Relaxed structures: Fm-3m Li2Se(111) on P-3m1 SrMg2Bi2(0001)

4 cells of Li2Se(111) on 3 of SrMg2Bi2(0001), with [1-10] along [1-100]; the film is strained by −1.4% and −1.4% in the plane and +0.6% along its normal. The learned potential PET-MAD placed the film on the substrate, for up to three pairs of terminations. DFT then relaxed up to 6 Å on each side of the interface, with the rest of the substrate held and the rest of the film rigid, and the same atoms of each slab alone.

The interface (18 Bi, 48 Li, 18 Mg, 24 Se and 9 Sr atoms), relaxed in r2SCAN+rVV10:
117
Lattice="0 8.3066 0 -7.1937 -4.1533 0 0 0 56" pbc="T T F"
Mg -4.798 -2.765 6.826
Mg -2.4 1.388 6.826
Mg -0.003 5.541 6.826
Bi -2.398 -1.383 7.398
Bi -4.796 2.771 7.398
Bi 0 2.771 7.398
Sr -7.19 -4.151 9.527
Sr -4.792 0.002 9.527
Sr -2.394 4.156 9.527
Bi -4.796 -2.769 11.556
Bi -2.398 1.384 11.556
Bi 0 5.538 11.556
Mg -2.398 -1.384 12.517
Mg -4.796 2.769 12.517
Mg 0 2.769 12.517
Mg -4.796 -2.769 14.507
Mg -2.398 1.384 14.507
Mg 0 5.538 14.507
Bi -2.398 -1.384 15.468
Bi -4.796 2.769 15.468
Bi 0 2.769 15.468
Sr -4.796 0 17.482
Sr 0 0 17.482
Sr -2.398 4.153 17.482
Bi -4.796 -2.769 19.495
Bi -2.398 1.384 19.495
Bi 0 5.538 19.495
Mg -2.398 -1.384 20.456
Mg -4.796 2.769 20.456
Mg 0 2.769 20.456
Mg -4.796 -2.769 22.446
Mg -2.398 1.384 22.446
Mg 0 5.538 22.446
Bi -2.398 -1.384 23.407
Bi -4.796 2.769 23.407
Bi 0 2.769 23.407
Sr -2.396 4.154 25.349
Sr -7.192 -4.152 25.45
Sr -4.796 0 25.445
Bi -2.431 1.524 27.479
Bi -0.103 5.448 27.48
Bi -4.658 5.495 27.477
Mg -7.051 -1.549 28.33
Mg -2.319 -1.18 28.335
Mg -5.002 2.729 28.334
Li -3.147 1.967 30.324
Li -0.117 4.593 30.323
Li -3.91 5.896 30.32
Li -7.185 4.153 30.365
Se -6.215 -1.938 31.123
Se -2.395 -0.267 31.122
Se -5.752 2.209 31.125
Se -2.389 4.155 31.332
Li -4.786 0.001 31.98
Li -1.244 2.09 32.175
Li -4.749 4.197 32.178
Li -1.173 6.18 32.176
Li -6.037 -2.033 33.785
Li -2.399 -0.063 33.785
Li -5.925 2.103 33.785
Li -2.388 4.156 33.853
Se -4.786 0.004 34.643
Se -1.211 2.051 34.704
Se -4.8 4.19 34.705
Se -1.154 6.229 34.704
Li -7.184 0.005 35.566
Li -3.587 2.081 35.566
Li -7.184 4.158 35.566
Li -3.587 6.235 35.566
Li -4.785 0.005 37.288
Li -1.188 2.081 37.288
Li -4.785 4.158 37.288
Li -1.188 6.235 37.288
Se -7.183 0.005 38.156
Se -3.586 2.081 38.156
Se -7.183 4.158 38.156
Se -3.586 6.235 38.156
Li -5.985 -2.072 39.024
Li -2.388 0.005 39.024
Li -5.985 2.081 39.024
Li -2.388 4.158 39.024
Li -7.183 0.005 40.745
Li -3.586 2.082 40.745
Li -7.183 4.158 40.745
Li -3.586 6.235 40.745
Se -5.984 -2.072 41.614
Se -2.387 0.005 41.614
Se -5.984 2.081 41.614
Se -2.387 4.158 41.614
Li -4.786 0.005 42.481
Li -1.189 2.081 42.481
Li -4.786 4.158 42.481
Li -1.189 6.235 42.481
Li -5.984 -2.072 44.203
Li -2.387 0.005 44.203
Li -5.984 2.082 44.203
Li -2.387 4.158 44.203
Se -4.787 0.003 45.051
Se -1.19 2.08 45.051
Se -4.787 4.156 45.051
Se -1.19 6.233 45.051
Li -7.185 0.002 45.933
Li -3.588 2.078 45.933
Li -7.185 4.155 45.933
Li -3.588 6.232 45.933
Li -4.781 0.006 47.621
Li -1.184 2.083 47.621
Li -4.781 4.159 47.621
Li -1.184 6.236 47.621
Se -7.182 0.001 48.531
Se -3.585 2.077 48.531
Se -7.182 4.154 48.531
Se -3.585 6.231 48.531
Li -5.984 -2.075 49.232
Li -2.387 0.002 49.232
Li -5.984 2.079 49.232
Li -2.387 4.155 49.232

The strained slab of Fm-3m Li2Se(111) alone (48 Li and 24 Se atoms), relaxed in r2SCAN+rVV10:
72
Lattice="0 8.3066 0 -7.1937 -4.1533 0 0 0 32" pbc="T T F"
Li -7.183 -4.145 6.659
Li -3.589 -2.069 6.66
Li -7.183 0.012 6.66
Li -3.585 2.083 6.66
Se -5.984 -2.07 7.352
Se -2.387 0.007 7.353
Se -5.984 2.084 7.353
Se -2.387 4.161 7.359
Li -4.785 0.006 8.258
Li -1.187 2.086 8.258
Li -4.782 4.158 8.26
Li -1.191 6.238 8.261
Li -5.987 -2.069 9.943
Li -2.388 0.005 9.943
Li -5.982 2.084 9.943
Li -2.387 4.159 9.944
Se -4.785 0.005 10.827
Se -1.188 2.081 10.827
Se -4.785 4.158 10.828
Se -1.188 6.235 10.828
Li -7.183 0.005 11.675
Li -3.586 2.081 11.675
Li -7.183 4.158 11.675
Li -3.586 6.234 11.675
Li -4.785 0.005 13.397
Li -1.188 2.081 13.397
Li -4.785 4.158 13.397
Li -1.188 6.235 13.397
Se -7.183 0.005 14.265
Se -3.586 2.081 14.265
Se -7.183 4.158 14.265
Se -3.586 6.235 14.265
Li -5.984 -2.072 15.133
Li -2.387 0.005 15.133
Li -5.984 2.081 15.133
Li -2.387 4.158 15.133
Li -7.183 0.005 16.854
Li -3.586 2.081 16.854
Li -7.183 4.158 16.854
Li -3.586 6.235 16.854
Se -5.984 -2.072 17.723
Se -2.387 0.005 17.723
Se -5.984 2.081 17.723
Se -2.387 4.158 17.723
Li -4.785 0.005 18.59
Li -1.188 2.081 18.59
Li -4.785 4.158 18.59
Li -1.188 6.234 18.59
Li -5.984 -2.072 20.312
Li -2.387 0.005 20.312
Li -5.984 2.081 20.312
Li -2.387 4.158 20.312
Se -4.787 0.003 21.161
Se -1.19 2.079 21.161
Se -4.787 4.156 21.161
Se -1.19 6.233 21.161
Li -7.184 0.001 22.042
Li -3.587 2.078 22.042
Li -7.184 4.155 22.042
Li -3.587 6.231 22.042
Li -4.781 0.006 23.73
Li -1.184 2.082 23.73
Li -4.781 4.159 23.73
Li -1.184 6.236 23.73
Se -7.182 0 24.641
Se -3.585 2.077 24.641
Se -7.182 4.154 24.641
Se -3.585 6.23 24.641
Li -5.983 -2.075 25.341
Li -2.386 0.002 25.341
Li -5.983 2.078 25.341
Li -2.386 4.155 25.341
